Relaxed structures from a DFT study of Ni(CH2CHCH2) adsorbed on Al/Ni-terminated NiAl(110) precovered with 6.4 Al(CH3) per nm²

They can include metastable forms and reference structures, such as a clean host or a free molecule. Learned potentials proposed many of the starting structures, and made any amorphous part.

A slab (Al38C9H23Ni33), relaxed in rev-vdW-DF2 with the first 32 atoms held:
103
Lattice="9.9787 0 0 -3.3262 9.408 0 0 0 25" pbc="T T F"
Ni 0 0 6
Al 2.495 0 6
Ni 4.989 0 6
Al 7.484 0 6
Al -0.832 2.352 6
Ni 1.663 2.352 6
Al 4.158 2.352 6
Ni 6.652 2.352 6
Ni -1.663 4.704 6
Al 0.832 4.704 6
Ni 3.326 4.704 6
Al 5.821 4.704 6
Al -2.495 7.056 6
Ni 0 7.056 6
Al 2.495 7.056 6
Ni 4.989 7.056 6
Al 0.832 1.176 8.037
Ni 3.326 1.176 8.037
Al 5.821 1.176 8.037
Ni 8.316 1.176 8.037
Ni 0 3.528 8.037
Al 2.495 3.528 8.037
Ni 4.989 3.528 8.037
Al 7.484 3.528 8.037
Al -0.832 5.88 8.037
Ni 1.663 5.88 8.037
Al 4.158 5.88 8.037
Ni 6.653 5.88 8.037
Ni -1.663 8.232 8.037
Al 0.832 8.232 8.037
Ni 3.326 8.232 8.037
Al 5.821 8.232 8.037
Ni 1.636 2.335 10.038
Al 4.153 2.341 10.017
Al 5.825 4.698 10.05
Ni 0.032 7.041 10.038
Al -2.467 7.093 10.038
Al 7.475 -0.001 10.092
Ni 9.963 0.039 10.052
Ni 6.668 2.338 10.081
Al 9.133 2.375 10.102
Ni -1.649 4.711 10.074
Al 0.847 4.697 10.096
Ni 3.331 4.725 10.071
Al 2.518 7.049 10.1
Ni 4.995 7.049 10.084
Al -0.859 9.375 10.052
Ni 1.661 9.384 10.05
Ni 3.298 1.145 11.963
Ni 4.965 3.455 11.967
Ni 6.708 5.955 11.964
Al 0.812 8.225 12.049
Al 5.852 8.257 12.045
Al 0.791 1.2 12.112
Al 5.752 1.159 12.147
Al 2.542 3.454 12.06
Al 7.388 3.613 12.144
Al -0.781 5.898 12.087
Ni 8.237 1.246 12.188
Ni -0.009 3.559 12.215
Ni 1.761 5.84 12.211
Al 4.251 5.831 12.215
Ni -1.694 8.229 12.249
Ni 3.362 8.214 12.197
Ni 5.869 4.692 13.886
Al 2.605 0.147 13.974
Al 4.37 9.297 14.047
Al 8.964 2.506 14.071
Al 1.042 4.585 14.069
Al 7.308 6.722 14.093
Al 2.294 7.232 14.061
H 3.969 3.218 14.763
C 5.026 3.168 15.027
H 5.439 2.155 15.058
H 4.2 5.773 15.414
C 5.233 5.535 15.682
C 5.628 4.182 15.799
H -0.77 7.016 15.831
C 2.573 0.588 15.896
C -1.846 6.814 15.896
C 8.765 2.726 16.032
C 1.529 4.325 15.974
C 2.003 7.555 16.002
C 4.832 9.053 15.963
H 3.109 1.528 16.086
H 5.869 9.371 16.147
H 1.529 0.719 16.228
H 1.53 3.255 16.225
H 2.535 4.717 16.182
H 2.001 8.635 16.212
H -1.167 3.79 16.302
H 6.552 3.966 16.34
H 5.72 6.273 16.317
H 1.045 7.142 16.342
H 4.736 8.005 16.261
H 7.803 2.32 16.372
H -1.98 5.857 16.425
H -2.288 7.605 16.524
H -0.305 9.213 16.522
H 7.509 0.231 16.63
H -0.424 2.209 16.595
H 2.785 7.098 16.624
H 0.831 4.827 16.66

A slab (Al38C9H23Ni33), relaxed in rev-vdW-DF2 with the first 32 atoms held:
103
Lattice="9.9787 0 0 -3.3262 9.408 0 0 0 25" pbc="T T F"
Ni 0 0 6
Al 2.495 0 6
Ni 4.989 0 6
Al 7.484 0 6
Al -0.832 2.352 6
Ni 1.663 2.352 6
Al 4.158 2.352 6
Ni 6.652 2.352 6
Ni -1.663 4.704 6
Al 0.832 4.704 6
Ni 3.326 4.704 6
Al 5.821 4.704 6
Al -2.495 7.056 6
Ni 0 7.056 6
Al 2.495 7.056 6
Ni 4.989 7.056 6
Al 0.832 1.176 8.037
Ni 3.326 1.176 8.037
Al 5.821 1.176 8.037
Ni 8.316 1.176 8.037
Ni 0 3.528 8.037
Al 2.495 3.528 8.037
Ni 4.989 3.528 8.037
Al 7.484 3.528 8.037
Al -0.832 5.88 8.037
Ni 1.663 5.88 8.037
Al 4.158 5.88 8.037
Ni 6.653 5.88 8.037
Ni -1.663 8.232 8.037
Al 0.832 8.232 8.037
Ni 3.326 8.232 8.037
Al 5.821 8.232 8.037
Al 7.517 0.037 10.029
Al 9.124 2.318 10.048
Ni 6.641 2.388 10.039
Al 0.829 4.697 10.027
Ni 8.287 4.681 10.037
Ni -3.285 9.403 10.034
Ni 1.662 2.327 10.053
Al 4.15 2.352 10.09
Ni 3.337 4.69 10.082
Al 5.803 4.725 10.101
Al -2.483 7.045 10.095
Al 2.493 7.049 10.064
Ni 0.001 7.07 10.083
Ni 4.998 7.061 10.07
Al -0.808 9.396 10.104
Ni 1.67 9.4 10.076
Al 5.869 1.192 12.032
Ni -0.034 3.491 11.96
Ni 1.608 5.812 12.008
Ni 3.428 8.323 11.967
Al 0.83 1.165 12.072
Al 7.427 3.547 12.108
Al -0.817 5.8 12.069
Al 4.041 5.975 12.14
Al 5.89 8.255 12.062
Ni 3.376 1.16 12.189
Ni 8.303 1.186 12.23
Al 2.421 3.514 12.15
Ni 4.894 3.599 12.187
Ni 6.611 5.898 12.221
Ni -1.569 8.177 12.221
Al 0.929 8.191 12.199
Ni 2.474 7.165 13.882
Al 4.389 2.221 14.035
Al -0.745 2.529 13.972
Al 2.373 0.118 14.062
Al 5.605 4.845 14.075
Al -2.359 6.959 14.078
Al 4.076 9.006 14.122
H 0.577 5.161 14.586
C 1.505 5.623 14.911
H 2.324 4.921 15.098
C 1.467 6.872 15.56
H 0.519 7.414 15.592
H 9.393 0.335 15.676
C 5.087 9.275 15.813
C 5.026 1.847 15.878
C -0.75 3.01 15.888
C 2.656 7.558 15.913
C 2.174 0.426 16.019
H 6.066 2.186 15.99
H -0.547 4.082 16.019
C 5.232 4.981 16.021
C -2.093 6.69 16.03
H 4.995 0.765 16.059
H 2.178 1.505 16.237
H 3.521 6.967 16.218
H 8.253 2.788 16.346
H 4.224 4.607 16.255
H 7.871 5.619 16.276
H 5.248 8.299 16.297
H 1.24 0.004 16.41
H 5.295 6.024 16.356
H -1.144 7.101 16.393
H 2.568 8.51 16.439
H 7.847 0.484 16.528
H 0.012 2.456 16.457
H 5.946 4.405 16.626
H 7.089 7.173 16.614
H -0.327 9.386 16.593
H 4.429 2.329 16.664

A slab (Al38C6H18Ni32), relaxed in rev-vdW-DF2 with the first 32 atoms held:
94
Lattice="9.9787 0 0 -3.3262 9.408 0 0 0 25" pbc="T T F"
Ni 0 0 6
Al 2.495 0 6
Ni 4.989 0 6
Al 7.484 0 6
Al -0.832 2.352 6
Ni 1.663 2.352 6
Al 4.158 2.352 6
Ni 6.652 2.352 6
Ni -1.663 4.704 6
Al 0.832 4.704 6
Ni 3.326 4.704 6
Al 5.821 4.704 6
Al -2.495 7.056 6
Ni 0 7.056 6
Al 2.495 7.056 6
Ni 4.989 7.056 6
Al 0.832 1.176 8.037
Ni 3.326 1.176 8.037
Al 5.821 1.176 8.037
Ni 8.316 1.176 8.037
Ni 0 3.528 8.037
Al 2.495 3.528 8.037
Ni 4.989 3.528 8.037
Al 7.484 3.528 8.037
Al -0.832 5.88 8.037
Ni 1.663 5.88 8.037
Al 4.158 5.88 8.037
Ni 6.653 5.88 8.037
Ni -1.663 8.232 8.037
Al 0.832 8.232 8.037
Ni 3.326 8.232 8.037
Al 5.821 8.232 8.037
Al 4.158 2.353 10.028
Al 5.821 4.703 10.028
Al 7.473 0.001 10.097
Ni 9.967 0.019 10.061
Ni 1.642 2.336 10.052
Ni 6.661 2.33 10.064
Al 9.136 2.362 10.097
Ni -1.642 4.72 10.052
Al 0.843 4.694 10.097
Ni 3.318 4.726 10.064
Ni 0.012 7.037 10.06
Al -2.476 7.08 10.055
Al 2.506 7.055 10.097
Ni 4.989 7.061 10.059
Al -0.85 9.384 10.055
Ni 1.664 9.403 10.059
Ni 4.99 3.528 11.948
Ni 3.315 1.166 11.987
Ni 6.664 5.889 11.986
Al 0.821 8.227 12.043
Al 5.832 8.236 12.044
Al 0.794 1.187 12.113
Al 2.562 3.457 12.077
Al 7.417 3.599 12.077
Al -0.793 5.868 12.112
Al 5.749 1.198 12.179
Ni 8.231 1.23 12.204
Ni 0 3.528 12.206
Ni 1.748 5.826 12.204
Al 4.231 5.858 12.179
Ni -1.663 8.232 12.229
Ni 3.327 8.232 12.204
Al 2.616 0.139 13.978
Al 7.364 6.915 13.978
Al 8.941 2.503 14.065
Al 1.039 4.553 14.064
Al 2.297 7.189 14.061
Al 4.356 9.276 14.061
C 2.564 0.45 15.923
C 7.419 6.6 15.921
C 8.466 2.869 15.953
C 1.521 4.184 15.951
C 1.9 7.429 15.99
C 4.757 9.032 15.989
H 7.416 2.579 16.124
H 2.57 4.474 16.118
H 9.091 -0.001 16.223
H 1.56 0.8 16.216
H 3.289 1.224 16.221
H 1.432 3.11 16.165
H 8.556 3.942 16.171
H 6.694 5.826 16.219
H -1.556 6.248 16.212
H 0.894 7.052 16.227
H 4.719 7.969 16.266
H 1.938 8.492 16.268
H 7.209 7.511 16.499
H -0.551 8.946 16.498
H 7.373 0.165 16.631
H 2.613 6.889 16.63
H 9.087 2.327 16.68
H 0.901 4.723 16.681
